Relaxed structures: P-3m1 CaO2H2(0001) on I41/a SrAu2O4(100)

6 cells of CaO2H2(0001) on 1 of SrAu2O4(100), with [1-100] along [010]; the film is strained by −0.2% and −4.8% in the plane and +1.6% along its normal. The learned potential PET-MAD placed the film on the substrate, for up to three pairs of terminations. DFT then relaxed up to 6 Å on each side of the interface, with the rest of the substrate held and the rest of the film rigid, and the same atoms of each slab alone.

The interface (24 Au, 24 Ca, 48 H, 96 O and 12 Sr atoms), relaxed in r2SCAN+rVV10:
204
Lattice="6.1756 0 0 0 10.201 0 0 0 51.2" pbc="T T F"
O 0.914 8 6.615
Au 6.035 6.366 6.853
O 5.31 4.56 7.06
O 4.328 7.287 7.266
O 1.248 0.521 7.605
Sr 6.114 2.442 8.223
Sr 3.256 5.217 8.309
Au 1.55 8.918 8.262
Au 4.583 8.946 8.302
O 4.748 0.519 9.186
O 1.825 7.109 9.17
O 3.986 3.057 9.577
O 0.998 4.581 9.559
Au 3.018 1.291 9.781
Au 0.085 6.352 9.806
O 2.163 9.704 10.023
O 5.341 8.123 10.053
O 1.278 2.072 10.408
O 4.486 5.605 10.433
Sr 0 0.019 11.324
Au 1.546 3.822 11.332
Au 4.639 3.819 11.332
Sr 3.086 7.666 11.349
O 4.836 2.052 12.261
O 1.748 5.599 12.261
O 0.922 8.149 12.678
O 4.01 9.703 12.678
Au 3.088 1.275 12.882
Au 0 6.376 12.882
O 2.166 3.049 13.086
O 5.253 4.602 13.086
O 1.34 0.498 13.504
O 4.428 7.152 13.504
Sr 0 2.55 14.426
Sr 3.088 5.101 14.426
Au 1.544 8.926 14.426
Au 4.632 8.926 14.426
O 4.836 0.498 15.348
O 1.748 7.152 15.348
O 4.01 3.049 15.766
O 0.922 4.602 15.766
Au 3.088 1.275 15.97
Au 0 6.376 15.97
O 5.253 8.149 16.174
O 2.166 9.703 16.174
O 1.34 2.052 16.592
O 4.428 5.599 16.592
Sr 0 0 17.514
Au 1.544 3.825 17.514
Au 4.632 3.825 17.514
Sr 3.088 7.651 17.514
O 4.836 2.052 18.436
O 1.748 5.599 18.436
O 0.922 8.149 18.854
O 4.01 9.703 18.854
Au 3.088 1.275 19.058
Au 0 6.376 19.058
O 2.166 3.049 19.262
O 5.253 4.602 19.262
O 1.344 0.488 19.663
O 4.435 7.156 19.674
Sr 0.005 2.562 20.565
Sr 3.075 5.149 20.607
Au 1.546 8.92 20.599
Au 4.631 8.924 20.601
O 4.809 0.511 21.488
O 1.766 7.181 21.565
O 3.932 3.046 21.859
O 0.914 4.622 21.92
Au 3.041 1.259 22.102
Au 0.026 6.394 22.167
O 2.164 9.681 22.338
O 5.25 8.152 22.359
O 1.282 2.013 22.681
O 4.474 5.62 22.788
Sr 6.125 0.036 23.595
Au 4.666 3.81 23.592
Au 1.495 3.788 23.653
Sr 3.134 7.579 23.801
O 4.875 2.073 24.5
O 1.705 5.534 24.497
O 4.096 9.624 24.863
Au 3.19 1.166 25.05
O 2.131 2.856 25.287
O 1.57 0.186 25.675
H 2.498 6.281 25.948
H 0.909 0.835 26.039
H 5.155 9.133 26.007
H 5.663 2.181 26.073
H 0.511 5.307 26.056
H 2.973 4.004 26.229
O 2.857 7.023 26.483
O 5.776 8.841 26.727
O 5.984 1.917 26.958
O 0.125 5.29 26.953
O 3.232 4.153 27.159
Ca 1.773 8.808 27.448
Ca 4.919 7.009 27.692
Ca 1.946 2.333 27.773
Ca 5.128 3.744 28.19
Ca 5.149 0.233 28.281
Ca 1.987 5.614 28.319
O 3.706 8.734 28.821
O 1.138 0.416 28.884
O 0.709 7.406 28.995
O 3.901 1.957 29.131
O 0.991 3.784 29.334
O 4.083 5.518 29.399
H 3.415 8.622 29.735
H 1.47 0.224 29.768
H 3.66 2.201 30.034
H 0.818 7.442 29.952
H 1.308 3.476 30.193
H 4.636 5.702 30.172
H 6.119 1.972 30.65
H 3.203 0.433 30.668
H 0.195 5.082 30.744
H 3.201 6.83 30.709
H 6.011 8.784 30.654
H 3.248 4.16 30.767
O 3.024 0.331 31.61
O 6.111 2.031 31.61
O 3.024 3.732 31.61
O 6.111 5.432 31.61
O 3.024 7.132 31.61
O 6.111 8.832 31.61
Ca 5.055 0.331 32.794
Ca 1.967 2.031 32.794
Ca 5.055 3.732 32.794
Ca 1.967 5.432 32.794
Ca 5.055 7.132 32.794
Ca 1.967 8.832 32.794
O 0.913 0.331 33.979
O 4.001 2.031 33.979
O 0.913 3.731 33.979
O 4.001 5.431 33.979
O 0.913 7.132 33.979
O 4.001 8.832 33.979
H 0.924 0.329 34.946
H 4.011 2.03 34.946
H 0.924 3.73 34.946
H 4.011 5.43 34.946
H 0.924 7.13 34.946
H 4.011 8.83 34.946
H 3.006 0.332 35.447
H 6.094 2.032 35.447
H 3.006 3.733 35.447
H 6.094 5.433 35.447
H 3.006 7.133 35.447
H 6.094 8.833 35.447
O 3.024 0.331 36.414
O 6.111 2.031 36.414
O 3.024 3.732 36.414
O 6.111 5.432 36.414
O 3.024 7.132 36.414
O 6.111 8.832 36.414
Ca 5.055 0.331 37.599
Ca 1.967 2.031 37.599
Ca 5.055 3.732 37.599
Ca 1.967 5.432 37.599
Ca 5.055 7.132 37.599
Ca 1.967 8.832 37.599
O 0.913 0.331 38.784
O 4.001 2.031 38.784
O 0.913 3.731 38.784
O 4.001 5.431 38.784
O 0.913 7.132 38.784
O 4.001 8.832 38.784
H 0.914 0.33 39.745
H 4.002 2.03 39.745
H 0.914 3.73 39.745
H 4.002 5.43 39.745
H 0.914 7.13 39.745
H 4.002 8.831 39.745
H 2.995 0.332 40.321
H 6.082 2.032 40.321
H 2.995 3.732 40.321
H 6.082 5.432 40.321
H 2.995 7.132 40.321
H 6.082 8.832 40.321
O 3.016 0.336 41.282
O 6.104 2.036 41.282
O 3.016 3.736 41.282
O 6.104 5.436 41.282
O 3.016 7.136 41.282
O 6.104 8.836 41.282
Ca 5.042 0.335 42.467
Ca 1.954 2.035 42.467
Ca 5.042 3.736 42.467
Ca 1.954 5.436 42.467
Ca 5.042 7.136 42.467
Ca 1.954 8.836 42.467
O 0.89 0.336 43.636
O 3.978 2.036 43.636
O 0.89 3.736 43.636
O 3.978 5.436 43.636
O 0.89 7.136 43.636
O 3.978 8.836 43.636
H 0.894 0.329 44.593
H 3.982 2.029 44.593
H 0.894 3.729 44.593
H 3.982 5.429 44.593
H 0.894 7.13 44.593
H 3.982 8.83 44.593

The strained slab of P-3m1 CaO2H2(0001) alone (24 Ca, 48 H and 48 O atoms), relaxed in r2SCAN+rVV10:
120
Lattice="6.1756 0 0 0 10.201 0 0 0 32" pbc="T T F"
H 3.069 0.308 6.618
H 6.143 2.006 6.616
H 3.063 3.715 6.612
H 6.144 5.404 6.611
H 3.05 7.124 6.612
H 6.153 8.826 6.616
O 3.072 0.329 7.575
O 6.155 2.03 7.574
O 3.07 3.731 7.57
O 6.156 5.429 7.568
O 3.066 7.134 7.569
O 6.159 8.835 7.574
Ca 5.093 0.329 8.749
Ca 2.005 2.029 8.738
Ca 5.092 3.729 8.743
Ca 2.003 5.43 8.738
Ca 5.091 7.13 8.734
Ca 2.005 8.83 8.747
O 0.944 0.33 9.923
O 4.029 2.03 9.922
O 0.943 3.73 9.918
O 4.029 5.431 9.917
O 0.94 7.128 9.918
O 4.03 8.828 9.922
H 0.976 0.34 10.886
H 4.034 2.029 10.885
H 0.966 3.717 10.881
H 4.046 5.441 10.88
H 0.942 7.115 10.881
H 4.064 8.806 10.884
H 3.05 0.307 11.451
H 6.115 2.023 11.451
H 3.041 3.734 11.451
H 6.122 5.409 11.451
H 3.021 7.13 11.451
H 6.139 8.837 11.451
O 3.042 0.326 12.414
O 6.13 2.026 12.414
O 3.042 3.726 12.414
O 6.13 5.426 12.414
O 3.042 7.126 12.414
O 6.13 8.826 12.414
Ca 5.074 0.326 13.599
Ca 1.986 2.026 13.599
Ca 5.074 3.726 13.599
Ca 1.986 5.426 13.599
Ca 5.074 7.126 13.599
Ca 1.986 8.826 13.599
O 0.932 0.325 14.784
O 4.02 2.025 14.784
O 0.932 3.726 14.784
O 4.02 5.426 14.784
O 0.932 7.126 14.784
O 4.02 8.826 14.784
H 0.942 0.324 15.751
H 4.03 2.024 15.751
H 0.942 3.724 15.751
H 4.03 5.424 15.751
H 0.942 7.124 15.751
H 4.03 8.825 15.751
H 3.025 0.327 16.252
H 6.113 2.027 16.252
H 3.025 3.727 16.252
H 6.113 5.427 16.252
H 3.025 7.127 16.252
H 6.113 8.827 16.252
O 3.042 0.326 17.219
O 6.13 2.026 17.219
O 3.042 3.726 17.219
O 6.13 5.426 17.219
O 3.042 7.126 17.219
O 6.13 8.826 17.219
Ca 5.074 0.326 18.404
Ca 1.986 2.026 18.404
Ca 5.074 3.726 18.404
Ca 1.986 5.426 18.404
Ca 5.074 7.126 18.404
Ca 1.986 8.826 18.404
O 0.932 0.325 19.588
O 4.02 2.025 19.588
O 0.932 3.726 19.588
O 4.02 5.426 19.588
O 0.932 7.126 19.588
O 4.02 8.826 19.588
H 0.933 0.324 20.55
H 4.021 2.024 20.55
H 0.933 3.724 20.55
H 4.021 5.425 20.55
H 0.933 7.125 20.55
H 4.021 8.825 20.55
H 3.013 0.326 21.125
H 6.101 2.026 21.125
H 3.013 3.726 21.125
H 6.101 5.426 21.125
H 3.013 7.127 21.125
H 6.101 8.827 21.125
O 3.035 0.33 22.086
O 6.122 2.03 22.086
O 3.035 3.73 22.086
O 6.122 5.431 22.086
O 3.035 7.131 22.086
O 6.122 8.831 22.086
Ca 5.061 0.329 23.271
Ca 1.973 2.03 23.271
Ca 5.061 3.73 23.271
Ca 1.973 5.43 23.271
Ca 5.061 7.13 23.271
Ca 1.973 8.83 23.271
O 0.908 0.33 24.441
O 3.996 2.03 24.441
O 0.908 3.73 24.441
O 3.996 5.431 24.441
O 0.908 7.131 24.441
O 3.996 8.831 24.441
H 0.912 0.323 25.398
H 4 2.023 25.398
H 0.912 3.724 25.398
H 4 5.424 25.398
H 0.912 7.124 25.398
H 4 8.824 25.398
